Relaxed point defects in NdNiGe3 (I4mm)

Each is one defect in a periodic cell, named by the atoms that it adds and removes. Nearby atoms may have rearranged, and its site needn't be the most stable one. Unless it was free, the lattice is the bulk crystal's, which may come from another functional.

One interstitial H atom (Ge6HNd2Ni2), relaxed in r2SCAN with the lattice free:
11
Lattice="4.438 4.3849 -0.1549 -8.9113 -9.0824 10.0996 15.5689 11.4485 -15.0877" pbc="T T T"
Ge 17.694 13.58 -14.415
Ni 15.498 11.512 -11.898
Nd 13.225 9.15 -10.15
Ge 11.049 6.904 -9.405
Ni 8.824 4.811 -6.725
H 8.791 5.975 -5.735
Nd 11.038 6.818 -5.211
Ge 6.555 4.584 -2.766
Ge 4.38 2.253 -2.669
Ge -0.059 -2.116 2.259
Ge 2.128 -0.148 2.329
